Relaxed structures: Fd-3m C(110) on Fd-3m ZnAl2S4(110)

8 cells of C(110) on 1 of ZnAl2S4(110), with [001] along [1-10]; the film is strained by −0.8% and −0.8% in the plane and +0.2% along its normal. The learned potential PET-MAD placed the film on the substrate, for up to three pairs of terminations. DFT then relaxed up to 6 Å on each side of the interface, with the rest of the substrate held and the rest of the film rigid, and the same atoms of each slab alone.

The interface (Al24C176H16S48Zn12), relaxed in r2SCAN+rVV10:
276
Lattice="7.0583 0 0 0 9.9819 0 0 0 50.4" pbc="T T F"
S 7.057 0.901 6.948
S 7.054 6.536 7.43
Al 7.054 8.889 7.736
Zn 7.057 2.343 8.759
S 1.841 3.848 8.935
S 5.213 3.845 8.935
Al 1.514 6.059 9.234
Al 5.539 6.056 9.233
S 1.697 8.528 9.217
S 5.356 8.527 9.215
Zn 3.528 9.706 9.595
Al 3.527 3.751 10.558
S 3.527 6.124 10.57
S 0 1.146 10.942
S 7.056 6.344 10.944
S 3.529 1.405 10.98
Al 0 8.763 10.98
Al 1.746 1.295 12.613
Al 5.314 1.297 12.612
S 1.934 3.66 12.572
S 5.12 3.66 12.572
Zn 3.529 7.4 12.559
Zn 7.057 4.832 12.743
S 1.674 8.834 12.652
S 5.381 8.836 12.652
S 0 1.156 14.244
S 3.529 1.339 14.244
Al 3.529 3.743 14.374
Al 0 8.734 14.374
S 3.529 6.147 14.504
S 0 6.33 14.504
Zn 3.529 0 16.139
Zn 0 2.495 16.139
S 1.894 3.835 16.139
S 5.164 3.835 16.139
Al 1.765 6.239 16.139
Al 5.294 6.239 16.139
S 1.635 8.642 16.139
S 5.423 8.642 16.139
S 3.529 6.147 17.774
S 0 6.33 17.774
Al 3.529 3.743 17.903
Al 0 8.734 17.903
S 0 1.156 18.033
S 3.529 1.339 18.033
Al 1.765 1.248 19.668
Al 5.294 1.248 19.668
S 1.894 3.651 19.668
S 5.164 3.651 19.668
Zn 0 4.991 19.668
Zn 3.529 7.486 19.668
S 1.635 8.826 19.668
S 5.423 8.826 19.668
S 0 1.156 21.303
S 3.529 1.339 21.303
Al 3.529 3.743 21.432
Al 0 8.734 21.432
S 3.529 6.147 21.562
S 0 6.33 21.562
Zn 3.522 9.882 23.118
Zn 7.027 2.522 23.171
S 1.872 3.843 23.188
S 5.129 3.845 23.228
Al 1.772 6.254 23.199
Al 5.268 6.252 23.206
S 1.604 8.637 23.221
S 5.445 8.638 23.201
S 7.046 6.332 24.831
S 3.509 6.172 24.875
S 3.503 1.349 24.961
Al 3.438 3.784 25.009
S 0.024 1.168 25.084
Al 7.032 8.734 25.087
Zn 0.096 4.605 26.223
Al 5.215 1.062 26.452
Al 1.885 1.159 26.612
S 5.25 3.494 26.676
Zn 3.383 7.764 26.706
S 5.402 8.839 26.745
S 1.91 3.537 26.798
S 1.459 8.913 26.862
S 3.546 1.23 28.301
S 3.673 6.167 28.387
Al 4.295 3.733 28.722
C 2.694 6.197 29.916
C 2.73 1.203 30.014
C 2.741 3.693 29.985
C 6.287 1.209 30.14
C 1.97 2.45 30.124
C 5.511 2.477 30.058
C 5.537 4.914 30.1
C 2.674 8.694 30.1
C 2.013 4.937 30.167
C 6.277 6.179 30.162
C 5.566 7.412 30.194
C 1.99 7.462 30.159
C 6.247 8.678 30.182
C 1.984 9.914 30.151
C 5.584 9.93 30.176
C 6.244 3.692 30.286
C 4.516 7.429 31.239
C 3.7 8.686 31.229
C 4.534 9.935 31.233
C 0.186 1.21 31.285
C 3.69 1.201 31.267
C 1.063 2.439 31.299
C 4.541 2.45 31.292
C 0.23 3.692 31.289
C 3.674 3.69 31.322
C 1.073 4.95 31.307
C 4.524 4.934 31.291
C 0.197 6.182 31.283
C 3.671 6.185 31.293
C 1.044 7.425 31.289
C 0.206 8.68 31.258
C 1.03 9.943 31.276
C 2.803 8.684 32.549
C 2.804 1.193 32.553
C 6.335 1.198 32.557
C 1.93 2.44 32.576
C 5.449 2.444 32.557
C 2.801 3.689 32.572
C 6.331 3.693 32.568
C 1.931 4.94 32.586
C 5.449 4.942 32.559
C 2.8 6.188 32.557
C 6.335 6.188 32.558
C 1.926 7.439 32.569
C 5.451 7.434 32.556
C 6.333 8.684 32.55
C 1.924 9.927 32.56
C 5.453 9.932 32.551
C 0.159 1.196 33.819
C 3.688 1.196 33.819
C 1.041 2.443 33.819
C 4.57 2.443 33.819
C 0.159 3.691 33.819
C 3.688 3.691 33.819
C 1.041 4.939 33.819
C 4.57 4.939 33.819
C 0.159 6.187 33.819
C 3.688 6.187 33.819
C 1.041 7.434 33.819
C 4.57 7.434 33.819
C 0.159 8.682 33.819
C 3.688 8.682 33.819
C 1.041 9.93 33.819
C 4.57 9.93 33.819
C 2.805 1.196 35.08
C 6.335 1.196 35.08
C 1.923 2.443 35.08
C 5.452 2.443 35.08
C 2.805 3.691 35.08
C 6.335 3.691 35.08
C 1.923 4.939 35.08
C 5.452 4.939 35.08
C 2.805 6.187 35.08
C 6.335 6.187 35.08
C 1.923 7.434 35.08
C 5.452 7.434 35.08
C 2.805 8.682 35.08
C 6.335 8.682 35.08
C 1.923 9.93 35.08
C 5.452 9.93 35.08
C 0.159 1.196 36.341
C 3.688 1.196 36.341
C 1.041 2.443 36.341
C 4.57 2.443 36.341
C 0.159 3.691 36.341
C 3.688 3.691 36.341
C 1.041 4.939 36.341
C 4.57 4.939 36.341
C 0.159 6.187 36.341
C 3.688 6.187 36.341
C 1.041 7.434 36.341
C 4.57 7.434 36.341
C 0.159 8.682 36.341
C 3.688 8.682 36.341
C 1.041 9.93 36.341
C 4.57 9.93 36.341
C 2.805 1.196 37.602
C 6.335 1.196 37.602
C 1.923 2.443 37.602
C 5.452 2.443 37.602
C 2.805 3.691 37.602
C 6.335 3.691 37.602
C 1.923 4.939 37.602
C 5.452 4.939 37.602
C 2.805 6.187 37.602
C 6.335 6.187 37.602
C 1.923 7.434 37.602
C 5.452 7.434 37.602
C 2.805 8.682 37.602
C 6.335 8.682 37.602
C 1.923 9.93 37.602
C 5.452 9.93 37.602
C 0.159 1.196 38.863
C 3.688 1.196 38.863
C 1.041 2.443 38.863
C 4.57 2.443 38.863
C 0.159 3.691 38.863
C 3.688 3.691 38.863
C 1.041 4.939 38.863
C 4.57 4.939 38.863
C 0.159 6.187 38.863
C 3.688 6.187 38.863
C 1.041 7.434 38.863
C 4.57 7.434 38.863
C 0.159 8.682 38.863
C 3.688 8.682 38.863
C 1.041 9.93 38.863
C 4.57 9.93 38.863
C 2.806 1.196 40.119
C 6.335 1.196 40.119
C 1.923 2.444 40.119
C 5.452 2.444 40.119
C 2.806 3.692 40.119
C 6.335 3.692 40.119
C 1.923 4.939 40.119
C 5.452 4.939 40.119
C 2.806 6.187 40.119
C 6.335 6.187 40.119
C 1.923 7.435 40.119
C 5.452 7.435 40.119
C 2.806 8.683 40.119
C 6.335 8.683 40.119
C 1.923 9.93 40.119
C 5.452 9.93 40.119
C 0.162 1.196 41.376
C 3.691 1.196 41.376
C 1.04 2.443 41.376
C 4.569 2.443 41.376
C 0.162 3.691 41.376
C 3.691 3.691 41.376
C 1.04 4.939 41.376
C 4.569 4.939 41.376
C 0.162 6.187 41.376
C 3.691 6.187 41.376
C 1.04 7.434 41.376
C 4.569 7.434 41.376
C 0.162 8.682 41.376
C 3.691 8.682 41.376
C 1.04 9.93 41.376
C 4.569 9.93 41.376
C 2.791 1.196 42.609
C 6.32 1.196 42.609
C 1.94 2.443 42.608
C 5.469 2.443 42.608
C 2.791 3.691 42.609
C 6.32 3.691 42.609
C 1.94 4.939 42.608
C 5.469 4.939 42.608
C 2.791 6.186 42.609
C 6.32 6.186 42.609
C 1.94 7.434 42.608
C 5.469 7.434 42.608
C 2.791 8.682 42.609
C 6.32 8.682 42.609
C 1.94 9.93 42.608
C 5.469 9.93 42.608
H 3.394 1.196 43.518
H 6.923 1.196 43.518
H 1.336 2.443 43.516
H 4.865 2.443 43.516
H 3.394 3.692 43.518
H 6.923 3.692 43.518
H 1.336 4.939 43.516
H 4.865 4.939 43.516
H 3.394 6.187 43.518
H 6.923 6.187 43.518
H 1.336 7.434 43.516
H 4.865 7.434 43.516
H 3.394 8.683 43.518
H 6.923 8.683 43.518
H 1.336 9.93 43.516
H 4.865 9.93 43.516

The strained slab of Fd-3m C(110) alone (C176H16), relaxed in r2SCAN+rVV10:
192
Lattice="7.0583 0 0 0 9.9819 0 0 0 26.88" pbc="T T F"
C 2.634 1.18 6.788
C 6.165 1.178 6.786
C 1.952 2.428 6.786
C 5.481 2.425 6.787
C 2.635 3.675 6.786
C 6.162 3.673 6.788
C 1.951 4.922 6.786
C 5.481 4.922 6.788
C 2.635 6.169 6.787
C 6.162 6.171 6.788
C 1.952 7.416 6.787
C 5.481 7.419 6.787
C 2.633 8.664 6.788
C 6.164 8.666 6.787
C 1.952 9.913 6.788
C 5.48 9.913 6.786
C 0.123 1.18 7.854
C 3.651 1.179 7.854
C 0.936 2.428 7.853
C 4.466 2.427 7.854
C 0.121 3.676 7.855
C 3.65 3.674 7.854
C 0.936 4.923 7.854
C 4.464 4.922 7.854
C 0.12 6.17 7.855
C 3.651 6.171 7.854
C 0.935 7.417 7.854
C 4.466 7.419 7.854
C 0.12 8.665 7.855
C 3.651 8.666 7.855
C 0.935 9.912 7.853
C 4.466 9.914 7.854
C 2.732 1.18 9.145
C 6.262 1.179 9.145
C 1.855 2.428 9.146
C 5.384 2.426 9.146
C 2.732 3.676 9.146
C 6.261 3.674 9.146
C 1.854 4.923 9.146
C 5.384 4.922 9.145
C 2.732 6.17 9.145
C 6.26 6.17 9.146
C 1.855 7.417 9.146
C 5.385 7.419 9.146
C 2.731 8.665 9.146
C 6.26 8.668 9.147
C 1.855 9.914 9.145
C 5.384 9.915 9.146
C 0.087 1.179 10.4
C 3.616 1.179 10.4
C 0.969 2.427 10.4
C 4.498 2.427 10.4
C 0.087 3.675 10.4
C 3.616 3.675 10.4
C 0.969 4.923 10.4
C 4.498 4.923 10.4
C 0.087 6.17 10.4
C 3.616 6.17 10.4
C 0.969 7.418 10.4
C 4.498 7.418 10.4
C 0.087 8.666 10.4
C 3.616 8.666 10.4
C 0.969 9.914 10.4
C 4.498 9.914 10.4
C 2.734 1.179 11.662
C 6.263 1.179 11.662
C 1.851 2.427 11.662
C 5.381 2.427 11.662
C 2.734 3.675 11.662
C 6.263 3.675 11.662
C 1.851 4.923 11.662
C 5.381 4.923 11.662
C 2.734 6.17 11.662
C 6.263 6.17 11.662
C 1.851 7.418 11.662
C 5.381 7.418 11.662
C 2.734 8.666 11.662
C 6.263 8.666 11.662
C 1.851 9.914 11.662
C 5.381 9.914 11.662
C 0.087 1.179 12.923
C 3.616 1.179 12.923
C 0.969 2.427 12.923
C 4.498 2.427 12.923
C 0.087 3.675 12.923
C 3.616 3.675 12.923
C 0.969 4.923 12.923
C 4.498 4.923 12.923
C 0.087 6.17 12.923
C 3.616 6.17 12.923
C 0.969 7.418 12.923
C 4.498 7.418 12.923
C 0.087 8.666 12.923
C 3.616 8.666 12.923
C 0.969 9.914 12.923
C 4.498 9.914 12.923
C 2.734 1.179 14.184
C 6.263 1.179 14.184
C 1.851 2.427 14.184
C 5.381 2.427 14.184
C 2.734 3.675 14.184
C 6.263 3.675 14.184
C 1.851 4.923 14.184
C 5.381 4.923 14.184
C 2.734 6.17 14.184
C 6.263 6.17 14.184
C 1.851 7.418 14.184
C 5.381 7.418 14.184
C 2.734 8.666 14.184
C 6.263 8.666 14.184
C 1.851 9.914 14.184
C 5.381 9.914 14.184
C 0.087 1.179 15.445
C 3.616 1.179 15.445
C 0.969 2.427 15.445
C 4.498 2.427 15.445
C 0.087 3.675 15.445
C 3.616 3.675 15.445
C 0.969 4.923 15.445
C 4.498 4.923 15.445
C 0.087 6.17 15.445
C 3.616 6.17 15.445
C 0.969 7.418 15.445
C 4.498 7.418 15.445
C 0.087 8.666 15.445
C 3.616 8.666 15.445
C 0.969 9.914 15.445
C 4.498 9.914 15.445
C 2.734 1.18 16.701
C 6.263 1.18 16.701
C 1.851 2.428 16.701
C 5.38 2.428 16.701
C 2.734 3.675 16.701
C 6.263 3.675 16.701
C 1.851 4.923 16.701
C 5.38 4.923 16.701
C 2.734 6.171 16.701
C 6.263 6.171 16.701
C 1.851 7.419 16.701
C 5.38 7.419 16.701
C 2.734 8.666 16.701
C 6.263 8.666 16.701
C 1.851 9.914 16.701
C 5.38 9.914 16.701
C 0.09 1.18 17.958
C 3.619 1.18 17.958
C 0.968 2.427 17.958
C 4.497 2.427 17.958
C 0.09 3.675 17.958
C 3.619 3.675 17.958
C 0.968 4.923 17.958
C 4.497 4.923 17.958
C 0.09 6.17 17.958
C 3.619 6.17 17.958
C 0.968 7.418 17.958
C 4.497 7.418 17.958
C 0.09 8.666 17.958
C 3.619 8.666 17.958
C 0.968 9.914 17.958
C 4.497 9.914 17.958
C 2.719 1.179 19.191
C 6.248 1.179 19.191
C 1.868 2.427 19.19
C 5.397 2.427 19.19
C 2.719 3.675 19.191
C 6.248 3.675 19.191
C 1.868 4.922 19.19
C 5.397 4.922 19.19
C 2.719 6.17 19.191
C 6.248 6.17 19.191
C 1.868 7.418 19.19
C 5.397 7.418 19.19
C 2.719 8.666 19.191
C 6.248 8.666 19.191
C 1.868 9.913 19.19
C 5.397 9.913 19.19
H 3.322 1.18 20.1
H 6.851 1.18 20.1
H 1.264 2.427 20.098
H 4.793 2.427 20.098
H 3.322 3.675 20.1
H 6.851 3.675 20.1
H 1.264 4.922 20.098
H 4.793 4.922 20.098
H 3.322 6.171 20.1
H 6.851 6.171 20.1
H 1.264 7.418 20.098
H 4.793 7.418 20.098
H 3.322 8.666 20.1
H 6.851 8.666 20.1
H 1.264 9.913 20.098
H 4.793 9.913 20.098
